Relaxed structures: F-43m ZnS(100) on Pnma Cd2GeAs4(101)

8 cells of ZnS(100) on 1 of Cd2GeAs4(101), with [011] along [010]; the film is strained by −2.4% and −3.6% in the plane and +3.6% along its normal. The learned potential PET-MAD placed the film on the substrate, for up to three pairs of terminations. DFT then relaxed up to 6 Å on each side of the interface, with the rest of the substrate held and the rest of the film rigid, and the same atoms of each slab alone.

The interface (64 As, 32 Cd, 16 Ge, 56 S and 56 Zn atoms), relaxed in r2SCAN+rVV10:
224
Lattice="7.4164 0 0 0 14.6401 0 0 0 57.6" pbc="T T F"
As 5.584 0.973 7.057
As 5.611 8.115 7.471
Cd 4.016 6.197 7.952
Cd 0.06 6.443 8.09
As 3.755 11.25 8.349
As 7.338 11.234 8.346
Cd 4.023 13.883 8.302
Cd 7.117 13.868 8.293
As 1.854 2.468 8.735
Ge 5.592 2.489 8.921
As 0.061 4.057 9.15
As 3.683 3.998 9.204
As 1.836 8.274 9.693
Ge 1.838 10.812 9.788
Ge 5.55 8.573 9.893
As 5.546 11.049 10.027
As 7.361 0.027 10.834
As 3.82 0.053 10.843
Ge 1.873 1.486 11.008
As 5.606 1.663 11.243
As 3.653 7.721 11.241
As 0.029 7.732 11.261
Cd 0.146 5.027 11.651
Cd 3.541 5.044 11.68
As 1.855 11.331 12.197
As 1.854 3.148 12.739
Cd 3.898 13.016 12.834
Cd 7.226 13.016 12.834
Cd 0.19 9.479 13.311
Cd 3.518 9.479 13.311
As 5.562 4.707 13.406
As 5.562 11.135 13.913
Cd 3.898 2.817 14.47
Cd 7.226 2.817 14.47
As 3.806 0.17 14.833
As 7.318 0.17 14.833
As 1.854 6.157 15.011
Ge 5.562 6.344 15.196
As 0.098 7.811 15.398
As 3.61 7.811 15.398
As 1.854 11.771 15.98
Ge 5.562 11.834 16.235
Ge 1.854 14.232 16.197
As 5.562 14.295 16.452
As 3.806 3.615 17.034
As 7.318 3.615 17.034
Ge 1.854 5.083 17.236
As 5.562 5.269 17.421
As 0.098 11.256 17.599
As 3.61 11.256 17.599
Cd 0.19 8.609 17.963
Cd 3.518 8.609 17.963
As 1.854 0.291 18.519
As 1.854 6.719 19.026
Cd 3.898 1.947 19.121
Cd 7.226 1.947 19.121
Cd 0.19 13.05 19.598
Cd 3.518 13.05 19.598
As 5.562 8.278 19.693
As 5.562 0.066 20.2
Cd 3.898 6.388 20.757
Cd 7.226 6.388 20.757
As 3.806 3.741 21.12
As 7.318 3.741 21.12
As 1.854 9.728 21.298
Ge 5.562 9.914 21.483
As 0.098 11.382 21.685
As 3.61 11.382 21.685
As 1.854 0.702 22.267
Ge 5.562 0.764 22.522
Ge 1.854 3.163 22.484
As 5.562 3.226 22.739
As 3.806 7.186 23.321
As 7.318 7.186 23.321
Ge 1.854 8.653 23.523
As 5.562 8.84 23.708
As 0.098 0.187 23.886
As 3.61 0.187 23.886
Cd 0.19 12.18 24.25
Cd 3.518 12.18 24.25
As 1.854 3.862 24.806
As 1.854 10.29 25.313
Cd 3.898 5.518 25.408
Cd 7.226 5.518 25.408
Cd 0.19 1.981 25.885
Cd 3.518 1.981 25.885
As 5.562 11.849 25.98
As 5.548 3.687 26.559
Cd 3.86 10.024 27.143
Cd 7.236 10.006 27.121
As 1.756 13.391 27.33
As 7.282 7.343 27.397
As 3.788 7.35 27.383
Ge 5.668 13.536 27.686
As 3.636 0.231 27.763
As 0.121 0.439 28.012
As 1.806 4.174 28.656
Ge 1.831 6.688 28.694
Ge 5.519 4.452 28.869
As 5.529 6.906 29.043
Ge 1.818 12.415 29.584
As 3.775 10.948 29.716
As 7.318 10.898 29.722
As 5.564 12.603 29.971
Cd 3.301 1.349 30.052
As 0.013 3.902 30.309
As 3.605 3.885 30.308
As 1.913 7.348 30.975
As 1.596 14.317 31.091
Cd 7.335 1.687 31.761
Cd 0.146 9.271 31.832
Cd 3.623 9.393 31.866
Zn 0.234 5.665 32.029
Zn 3.482 5.624 32.111
Zn 3.339 0.337 32.807
Zn 0.527 13.023 32.901
S 5.311 1.549 33.348
S 5.566 5.465 33.27
S 5.606 9.061 33.423
S 5.838 12.7 33.468
S 1.67 1.696 33.733
S 1.832 5.348 33.711
S 1.891 9.247 33.736
S 2.496 12.745 33.897
Zn 5.48 3.549 34.713
Zn 5.599 7.215 34.848
Zn 5.773 10.888 34.887
Zn 5.69 14.475 34.947
Zn 1.888 7.296 34.968
Zn 1.843 3.525 35.095
Zn 1.907 14.55 35.246
Zn 2.103 10.929 35.252
S 3.776 3.578 36.321
S 7.301 3.57 36.29
S 0.006 7.23 36.317
S 3.782 7.224 36.311
S 0.13 10.89 36.402
S 3.872 14.585 36.428
S 4.017 10.862 36.453
S 0.012 14.55 36.461
Zn 0.062 5.397 37.733
Zn 3.796 5.412 37.749
Zn 0.062 1.8 37.773
Zn 3.809 1.786 37.786
Zn 0.072 9.035 37.766
Zn 3.806 9.009 37.78
Zn 0.068 12.692 37.808
Zn 3.807 12.723 37.785
S 1.937 1.741 39.153
S 5.645 1.741 39.153
S 1.937 5.401 39.153
S 5.645 5.401 39.153
S 1.937 9.061 39.153
S 5.645 9.061 39.153
S 1.937 12.721 39.153
S 5.645 12.721 39.153
Zn 1.937 3.57 40.557
Zn 5.645 3.57 40.557
Zn 1.937 7.23 40.557
Zn 5.645 7.23 40.557
Zn 1.937 10.89 40.557
Zn 5.645 10.89 40.557
Zn 1.937 14.55 40.557
Zn 5.645 14.55 40.557
S 0.082 3.571 41.935
S 3.791 3.571 41.935
S 0.082 7.231 41.935
S 3.791 7.231 41.935
S 0.082 10.891 41.935
S 3.791 10.891 41.935
S 0.082 14.551 41.935
S 3.791 14.551 41.935
Zn 0.083 1.74 43.338
Zn 3.791 1.74 43.338
Zn 0.083 5.4 43.338
Zn 3.791 5.4 43.338
Zn 0.083 9.06 43.338
Zn 3.791 9.06 43.338
Zn 0.083 12.72 43.338
Zn 3.791 12.72 43.338
S 1.937 1.741 44.717
S 5.645 1.741 44.717
S 1.937 5.401 44.717
S 5.645 5.401 44.717
S 1.937 9.061 44.717
S 5.645 9.061 44.717
S 1.937 12.721 44.717
S 5.645 12.721 44.717
Zn 1.939 3.571 46.1
Zn 5.648 3.571 46.12
Zn 1.94 7.231 46.12
Zn 5.647 7.231 46.1
Zn 1.939 10.89 46.1
Zn 5.648 10.891 46.12
Zn 1.94 14.551 46.12
Zn 5.647 14.551 46.1
S 0.101 3.57 47.493
S 3.775 3.57 47.492
S 0.067 7.23 47.492
S 3.809 7.23 47.493
S 0.101 10.89 47.493
S 3.775 10.89 47.492
S 3.809 14.55 47.493
S 0.067 14.55 47.492
Zn 0.084 1.739 48.901
Zn 3.793 1.74 48.9
Zn 0.085 5.401 48.9
Zn 3.792 5.399 48.901
Zn 0.084 9.059 48.901
Zn 3.793 9.06 48.9
Zn 0.085 12.721 48.9
Zn 3.792 12.719 48.901
S 1.939 1.487 50.325
S 5.645 2.004 50.328
S 5.647 5.147 50.325
S 1.937 5.664 50.328
S 1.939 8.807 50.325
S 5.645 9.324 50.328
S 5.647 12.467 50.325
S 1.937 12.984 50.328
Zn 1.934 3.575 50.568
Zn 5.642 7.236 50.568
Zn 1.934 10.896 50.568
Zn 5.642 14.556 50.568

The strained slab of F-43m ZnS(100) alone (56 S and 56 Zn atoms), relaxed in r2SCAN+rVV10:
112
Lattice="7.4164 0 0 0 14.6401 0 0 0 30.72" pbc="T T F"
Zn 3.789 1.746 6.708
Zn 0.081 5.405 6.709
Zn 3.789 9.065 6.709
Zn 0.081 12.725 6.709
S 1.685 1.745 6.956
S 5.894 1.745 6.955
S 2.186 5.405 6.955
S 5.393 5.405 6.956
S 1.685 9.065 6.956
S 5.894 9.065 6.955
S 2.186 12.725 6.955
S 5.393 12.725 6.956
Zn 1.936 3.575 8.402
Zn 5.644 3.574 8.402
Zn 1.936 7.235 8.402
Zn 5.644 7.235 8.402
Zn 1.936 10.895 8.402
Zn 5.645 10.895 8.402
Zn 1.936 14.555 8.402
Zn 5.644 14.555 8.402
S 0.082 3.587 9.795
S 3.791 3.561 9.795
S 0.082 7.221 9.795
S 3.79 7.247 9.796
S 0.082 10.908 9.795
S 3.791 10.881 9.795
S 0.082 14.541 9.795
S 3.79 14.568 9.795
Zn 0.083 1.744 11.188
Zn 3.792 1.744 11.206
Zn 0.083 5.405 11.206
Zn 3.792 5.404 11.188
Zn 0.083 9.064 11.188
Zn 3.792 9.065 11.206
Zn 0.083 12.725 11.206
Zn 3.792 12.724 11.188
S 1.938 1.744 12.573
S 5.646 1.744 12.573
S 1.938 5.404 12.573
S 5.646 5.404 12.573
S 1.938 9.064 12.573
S 5.646 9.064 12.573
S 1.938 12.724 12.573
S 5.646 12.724 12.573
Zn 1.938 3.573 13.977
Zn 5.646 3.573 13.977
Zn 1.938 7.233 13.977
Zn 5.646 7.233 13.977
Zn 1.938 10.893 13.977
Zn 5.646 10.893 13.977
Zn 1.938 14.553 13.977
Zn 5.646 14.553 13.977
S 0.083 3.574 15.355
S 3.792 3.574 15.355
S 0.083 7.234 15.355
S 3.792 7.234 15.355
S 0.083 10.894 15.355
S 3.792 10.894 15.355
S 0.083 14.554 15.355
S 3.792 14.554 15.355
Zn 0.084 1.743 16.759
Zn 3.792 1.743 16.759
Zn 0.084 5.403 16.759
Zn 3.792 5.403 16.759
Zn 0.084 9.063 16.759
Zn 3.792 9.063 16.759
Zn 0.084 12.723 16.759
Zn 3.792 12.723 16.759
S 1.938 1.744 18.137
S 5.646 1.744 18.137
S 1.938 5.404 18.137
S 5.646 5.404 18.137
S 1.938 9.064 18.137
S 5.646 9.064 18.137
S 1.938 12.724 18.137
S 5.646 12.724 18.137
Zn 1.94 3.574 19.52
Zn 5.649 3.574 19.541
Zn 1.94 7.234 19.541
Zn 5.648 7.234 19.52
Zn 1.94 10.894 19.52
Zn 5.649 10.894 19.541
Zn 1.94 14.554 19.541
Zn 5.648 14.554 19.52
S 0.102 3.573 20.914
S 3.776 3.573 20.913
S 0.068 7.233 20.913
S 3.81 7.233 20.914
S 0.102 10.893 20.914
S 3.776 10.893 20.913
S 0.068 14.553 20.913
S 3.81 14.553 20.914
Zn 0.085 1.742 22.322
Zn 3.794 1.744 22.32
Zn 0.086 5.404 22.32
Zn 3.793 5.402 22.322
Zn 0.085 9.062 22.322
Zn 3.794 9.064 22.32
Zn 0.086 12.724 22.32
Zn 3.793 12.722 22.322
S 1.94 1.49 23.746
S 5.646 2.007 23.748
S 5.648 5.15 23.746
S 1.938 5.667 23.748
S 1.94 8.81 23.746
S 5.646 9.327 23.748
S 5.648 12.47 23.746
S 1.938 12.987 23.748
Zn 1.935 3.579 23.989
Zn 5.643 7.239 23.989
Zn 1.935 10.899 23.989
Zn 5.643 14.559 23.989

The interface (64 As, 32 Cd, 16 Ge, 56 S and 56 Zn atoms), relaxed in r2SCAN+rVV10:
224
Lattice="7.4164 0 0 0 14.6401 0 0 0 60.48" pbc="T T F"
As 5.584 0.973 7.645
As 5.611 8.115 8.059
Cd 4.016 6.197 8.54
Cd 0.06 6.443 8.678
As 3.755 11.25 8.937
As 7.338 11.234 8.934
Cd 4.023 13.883 8.89
Cd 7.117 13.868 8.881
As 1.854 2.468 9.323
Ge 5.592 2.489 9.509
As 0.061 4.057 9.738
As 3.683 3.998 9.792
As 1.836 8.274 10.28
Ge 1.838 10.812 10.376
Ge 5.55 8.573 10.482
As 5.546 11.049 10.615
As 7.361 0.027 11.423
As 3.82 0.053 11.431
Ge 1.873 1.486 11.596
As 5.606 1.663 11.831
As 0.029 7.732 11.849
As 3.653 7.721 11.829
Cd 0.146 5.027 12.239
Cd 3.541 5.044 12.268
As 1.855 11.331 12.785
As 1.854 3.148 13.327
Cd 3.898 13.016 13.422
Cd 7.226 13.016 13.422
Cd 0.19 9.479 13.899
Cd 3.518 9.479 13.899
As 5.562 4.707 13.994
As 5.562 11.135 14.501
Cd 3.898 2.817 15.058
Cd 7.226 2.817 15.058
As 3.806 0.17 15.421
As 7.318 0.17 15.421
As 1.854 6.157 15.599
Ge 5.562 6.344 15.784
As 0.098 7.811 15.986
As 3.61 7.811 15.986
As 1.854 11.771 16.568
Ge 5.562 11.834 16.823
Ge 1.854 14.232 16.785
As 5.562 14.295 17.04
As 3.806 3.615 17.622
As 7.318 3.615 17.622
Ge 1.854 5.083 17.825
As 5.562 5.269 18.009
As 0.098 11.256 18.187
As 3.61 11.256 18.187
Cd 0.19 8.609 18.551
Cd 3.518 8.609 18.551
As 1.854 0.291 19.107
As 1.854 6.719 19.614
Cd 3.898 1.947 19.709
Cd 7.226 1.947 19.709
Cd 0.19 13.05 20.186
Cd 3.518 13.05 20.186
As 5.562 8.278 20.281
As 5.562 0.066 20.788
Cd 3.898 6.388 21.345
Cd 7.226 6.388 21.345
As 3.806 3.741 21.708
As 7.318 3.741 21.708
As 1.854 9.728 21.886
Ge 5.562 9.914 22.071
As 0.098 11.382 22.274
As 3.61 11.382 22.274
As 1.854 0.702 22.855
Ge 5.562 0.764 23.11
Ge 1.854 3.163 23.072
As 5.562 3.226 23.327
As 3.806 7.186 23.909
As 7.318 7.186 23.909
Ge 1.854 8.653 24.112
As 5.562 8.84 24.296
As 0.098 0.187 24.474
As 3.61 0.187 24.474
Cd 0.19 12.18 24.838
Cd 3.518 12.18 24.838
As 1.854 3.862 25.394
As 1.854 10.29 25.901
Cd 3.898 5.518 25.996
Cd 7.226 5.518 25.996
Cd 0.19 1.981 26.473
Cd 3.518 1.981 26.473
As 5.562 11.849 26.568
As 5.576 3.64 27.024
Cd 3.917 9.868 27.568
Cd 7.208 9.864 27.561
As 0.009 7.224 28.094
As 3.8 7.228 28.107
As 1.775 13.339 28.13
Ge 5.549 13.487 28.337
As 3.59 0.286 28.494
As 0.039 0.357 28.566
As 1.904 3.94 29.361
Ge 5.652 4.222 29.372
Ge 1.904 6.404 29.48
As 5.619 6.687 29.631
As 7.305 10.815 30.071
As 3.74 10.852 30.068
Ge 1.8 12.347 30.372
As 5.538 12.401 30.582
As 3.836 3.711 30.876
Cd 3.613 1.052 31.024
As 0.047 3.789 30.967
Cd 0.055 1.175 31.174
Cd 0.057 8.894 31.803
Cd 3.511 8.992 31.847
As 1.841 7.034 31.915
As 1.797 14.084 32.106
S 5.476 0.721 33.047
S 5.503 7.918 33.212
S 1.771 10.701 33.243
S 2.151 3.339 33.355
Zn 4.09 2.244 33.895
Zn 1.974 5.566 33.881
Zn 1.801 12.836 34.174
Zn 5.511 13.852 34.713
Zn 5.57 6.223 34.766
Zn 5.483 9.207 34.987
Zn 1.759 9.569 35.056
Zn 1.391 2.36 35.178
S 0.1 5.72 35.781
S 3.598 5.756 35.8
S 3.613 13.081 35.808
S 7.4 13.118 35.815
S 3.459 2.024 36.145
S 6.843 2.089 36.054
S 3.644 9.404 36.243
S 7.305 9.41 36.262
Zn 7.252 3.924 37.349
Zn 3.591 3.967 37.35
Zn 3.579 0.147 37.422
Zn 7.306 0.283 37.359
Zn 3.63 7.419 37.429
Zn 7.372 7.387 37.403
Zn 3.647 11.405 37.41
Zn 7.308 11.436 37.405
S 1.712 3.937 38.744
S 1.713 0.24 38.776
S 5.446 0.222 38.782
S 5.417 3.946 38.772
S 5.5 7.539 38.771
S 1.78 7.553 38.783
S 1.765 11.266 38.76
S 5.476 11.261 38.788
Zn 1.741 2.085 40.176
Zn 5.449 2.085 40.176
Zn 1.741 5.745 40.176
Zn 5.449 5.745 40.176
Zn 1.741 9.405 40.176
Zn 5.449 9.405 40.176
Zn 1.741 13.065 40.176
Zn 5.449 13.065 40.176
S 3.595 2.085 41.554
S 7.303 2.085 41.554
S 3.595 5.745 41.554
S 7.303 5.745 41.554
S 3.595 9.405 41.554
S 7.303 9.405 41.554
S 3.595 13.065 41.554
S 7.303 13.065 41.554
Zn 3.595 0.255 42.958
Zn 7.303 0.255 42.958
Zn 3.595 3.915 42.958
Zn 7.303 3.915 42.958
Zn 3.595 7.575 42.958
Zn 7.303 7.575 42.958
Zn 3.595 11.235 42.958
Zn 7.303 11.235 42.958
S 1.741 0.255 44.336
S 5.449 0.255 44.336
S 1.741 3.915 44.336
S 5.449 3.915 44.336
S 1.741 7.575 44.336
S 5.449 7.575 44.336
S 1.741 11.235 44.336
S 5.449 11.235 44.336
Zn 1.741 2.085 45.739
Zn 5.449 2.085 45.739
Zn 1.741 5.745 45.739
Zn 5.449 5.745 45.739
Zn 1.741 9.405 45.739
Zn 5.449 9.405 45.739
Zn 1.741 13.065 45.739
Zn 5.449 13.065 45.739
S 3.594 2.086 47.125
S 7.302 2.086 47.104
S 3.594 5.745 47.104
S 7.302 5.746 47.125
S 3.594 9.406 47.125
S 7.302 9.406 47.104
S 3.594 13.066 47.104
S 7.302 13.066 47.125
Zn 3.596 0.232 48.517
Zn 7.303 0.278 48.515
Zn 3.595 3.938 48.515
Zn 7.304 3.892 48.517
Zn 3.596 7.552 48.517
Zn 7.303 7.598 48.515
Zn 7.304 11.212 48.517
Zn 3.595 11.258 48.515
S 1.74 0.254 49.904
S 5.45 0.257 49.905
S 1.742 3.917 49.905
S 5.448 3.914 49.904
S 1.74 7.574 49.904
S 5.45 7.577 49.905
S 1.742 11.237 49.905
S 5.448 11.234 49.904
Zn 2.174 2.084 51.24
Zn 5.014 2.087 51.236
Zn 1.306 5.747 51.236
Zn 5.882 5.744 51.24
Zn 2.174 9.404 51.24
Zn 5.014 9.407 51.236
Zn 1.306 13.067 51.236
Zn 5.882 13.064 51.24
S 3.598 2.088 52.868
S 7.307 5.748 52.868
S 3.598 9.408 52.868
S 7.307 13.068 52.868

The strained slab of F-43m ZnS(100) alone (56 S and 56 Zn atoms), relaxed in r2SCAN+rVV10:
112
Lattice="7.4164 0 0 0 14.6401 0 0 0 33.6" pbc="T T F"
S 5.462 0.244 6.865
S 1.754 3.904 6.865
S 5.462 7.564 6.864
S 1.754 11.224 6.866
Zn 5.463 1.653 8.511
Zn 1.755 2.496 8.512
Zn 1.755 5.313 8.511
Zn 5.463 6.156 8.511
Zn 5.464 8.972 8.511
Zn 1.755 9.816 8.512
Zn 1.756 12.632 8.512
Zn 5.464 13.476 8.512
S 3.609 2.075 9.835
S 7.317 2.075 9.835
S 3.609 5.734 9.834
S 7.317 5.734 9.834
S 3.61 9.394 9.835
S 7.317 9.394 9.835
S 3.61 13.054 9.835
S 7.318 13.054 9.835
Zn 3.589 0.245 11.247
Zn 7.341 0.244 11.247
Zn 3.632 3.905 11.247
Zn 7.297 3.905 11.247
Zn 3.589 7.564 11.247
Zn 7.341 7.564 11.247
Zn 3.632 11.224 11.247
Zn 7.297 11.225 11.247
S 1.757 0.244 12.63
S 5.465 0.244 12.612
S 1.757 3.904 12.612
S 5.465 3.904 12.63
S 1.757 7.564 12.63
S 5.465 7.564 12.612
S 1.757 11.224 12.612
S 5.465 11.224 12.63
Zn 1.759 2.074 14.022
Zn 5.467 2.074 14.022
Zn 1.759 5.734 14.022
Zn 5.467 5.734 14.022
Zn 1.759 9.394 14.022
Zn 5.467 9.394 14.022
Zn 1.759 13.054 14.022
Zn 5.467 13.054 14.022
S 3.613 2.075 15.4
S 7.321 2.075 15.4
S 3.613 5.735 15.4
S 7.321 5.735 15.4
S 3.613 9.395 15.4
S 7.321 9.395 15.4
S 3.613 13.055 15.4
S 7.321 13.055 15.4
Zn 3.613 0.244 16.804
Zn 7.321 0.244 16.804
Zn 3.613 3.904 16.804
Zn 7.321 3.904 16.804
Zn 3.613 7.564 16.804
Zn 7.321 7.564 16.804
Zn 3.613 11.224 16.804
Zn 7.321 11.224 16.804
S 1.758 0.245 18.183
S 5.467 0.245 18.183
S 1.758 3.905 18.183
S 5.467 3.905 18.183
S 1.758 7.565 18.183
S 5.467 7.565 18.183
S 1.758 11.225 18.183
S 5.467 11.225 18.183
Zn 1.759 2.074 19.586
Zn 5.467 2.074 19.586
Zn 1.759 5.734 19.586
Zn 5.467 5.734 19.586
Zn 1.759 9.394 19.586
Zn 5.467 9.394 19.586
Zn 1.759 13.054 19.586
Zn 5.467 13.054 19.586
S 3.612 2.075 20.971
S 7.32 2.075 20.951
S 3.612 5.735 20.951
S 7.32 5.735 20.971
S 3.612 9.395 20.971
S 7.32 9.395 20.951
S 3.612 13.055 20.951
S 7.32 13.055 20.971
Zn 3.613 0.222 22.363
Zn 7.321 0.267 22.361
Zn 3.613 3.927 22.361
Zn 7.322 3.882 22.363
Zn 3.613 7.542 22.363
Zn 7.321 7.587 22.361
Zn 3.613 11.247 22.361
Zn 7.322 11.202 22.363
S 1.758 0.244 23.75
S 5.468 0.246 23.752
S 1.76 3.906 23.752
S 5.466 3.904 23.75
S 1.758 7.564 23.75
S 5.468 7.566 23.752
S 1.76 11.226 23.752
S 5.466 11.224 23.75
Zn 2.192 2.074 25.086
Zn 5.032 2.076 25.082
Zn 1.324 5.736 25.082
Zn 5.9 5.734 25.086
Zn 2.192 9.394 25.086
Zn 5.032 9.396 25.082
Zn 1.324 13.056 25.082
Zn 5.9 13.054 25.086
S 3.616 2.078 26.715
S 7.324 5.738 26.715
S 3.616 9.398 26.715
S 7.324 13.058 26.715
